Relaxed structures from a DFT study of the etch step HCl(g) → Cl (on 1 Ti) + H (on 1 O) (HCl splitting its H-Cl bond, starting over Ti and O) on bare rutile TiO2(110)

They can include metastable forms and reference structures, such as a clean host or a free molecule. Learned potentials proposed many of the starting structures, and made any amorphous part.

A slab (ClH13O78Ti36), relaxed in r2SCAN+rVV10 with the first 54 atoms held:
128
Lattice="10.9719 0 0 3.3121 10.4601 0 0 0 25" pbc="T T F"
H 0.693 0.504 6
H 3.074 2.247 6
H 5.455 3.991 6
H 7.835 5.734 6
H 10.216 7.477 6
H 12.597 9.221 6
H 6.201 1.511 6.433
O 2.484 1.582 6.391
O 4.865 3.325 6.391
H 8.581 3.255 6.433
H 10.962 4.998 6.433
O 7.245 5.068 6.391
H 2.371 6.741 6.433
O 9.626 6.812 6.391
H 4.751 8.485 6.433
O 12.007 8.555 6.391
H 7.132 10.228 6.433
O 3.415 10.299 6.391
O 6.676 0.872 7.001
O 9.057 2.615 7.001
O 11.438 4.358 7.001
O 2.846 6.102 7.001
O 5.227 7.845 7.001
O 7.608 9.588 7.001
Ti 0 0 8.27
Ti 5.486 0 8.27
O 9.032 0.152 8.27
O 4.321 1.591 8.27
Ti 2.381 1.743 8.27
Ti 7.867 1.743 8.27
O 11.413 1.895 8.27
O 6.701 3.335 8.27
Ti 4.761 3.487 8.27
Ti 10.247 3.487 8.27
O 2.821 3.639 8.27
O 9.082 5.078 8.27
Ti 1.656 5.23 8.27
Ti 7.142 5.23 8.27
O 5.202 5.382 8.27
O 11.463 6.821 8.27
Ti 4.037 6.973 8.27
Ti 9.523 6.973 8.27
O 7.583 7.125 8.27
O 2.871 8.565 8.27
Ti 6.417 8.717 8.27
Ti 11.903 8.717 8.27
O 9.963 8.869 8.27
O 5.252 10.308 8.27
O 6.676 0.872 9.538
O 9.057 2.615 9.538
O 11.438 4.358 9.538
O 2.846 6.102 9.538
O 5.227 7.845 9.538
O 7.608 9.588 9.538
O 2.385 1.72 10.302
O 4.784 3.473 10.295
O 7.165 5.214 10.305
O 9.545 6.959 10.295
O 11.94 8.717 10.301
O 3.331 10.45 10.319
Ti 3.554 2.582 11.416
Ti 10.764 7.868 11.416
O 2.43 4.186 11.534
Ti 5.966 4.339 11.465
O 4.81 5.917 11.531
Ti 8.367 6.09 11.465
O 7.202 7.669 11.531
O 9.57 9.414 11.535
O 8.63 0.702 11.563
Ti 1.156 0.82 11.57
O 4.736 1.021 11.552
O 11.02 2.451 11.562
O 7.118 2.772 11.561
O 9.503 4.519 11.561
Ti 2.854 6.093 11.607
O 11.892 6.26 11.551
O 3.293 7.989 11.569
Ti 7.62 9.58 11.607
Ti 13.174 9.614 11.57
O 5.685 9.739 11.569
Ti 6.692 0.86 11.677
Ti 9.073 2.597 11.678
Ti 11.453 4.345 11.676
Ti 5.254 7.818 11.69
O 2.409 1.758 12.83
O 4.776 3.479 12.836
O 7.154 5.229 12.84
O 9.539 6.967 12.836
O 11.894 8.704 12.829
O 3.328 10.453 12.857
O 6.677 0.856 13.534
O 9.064 2.618 13.532
O 11.463 4.361 13.533
O 2.881 6.071 13.517
O 5.278 7.787 13.521
O 7.637 9.554 13.517
Ti 2.392 1.73 14.618
Ti 4.778 3.465 14.621
Ti 7.15 5.232 14.634
Ti 9.551 6.96 14.622
Ti 11.925 8.712 14.618
O 9.056 0.092 14.918
O 4.318 1.62 14.945
O 11.474 1.862 14.917
O 11.447 6.841 14.945
Ti 3.968 6.885 14.888
O 2.854 8.549 14.865
Ti 6.533 8.764 14.888
O 5.283 10.328 14.864
Ti 5.544 0.011 15.004
Ti 7.891 1.746 15.002
O 6.69 3.37 14.959
Ti 10.249 3.471 15.001
O 2.871 3.59 14.959
O 9.063 5.107 14.959
Ti 12.61 5.186 15.004
O 5.245 5.344 14.959
O 7.618 7.081 14.96
O 10.006 8.816 14.959
Ti 3.335 10.441 15.032
O 2.861 6.104 16.05
O 7.612 9.583 16.05
O 6.703 0.866 16.08
O 9.083 2.59 16.074
O 11.446 4.339 16.08
O 5.217 7.87 16.109
H 4.827 8.401 16.822
Cl 3.425 10.317 17.297
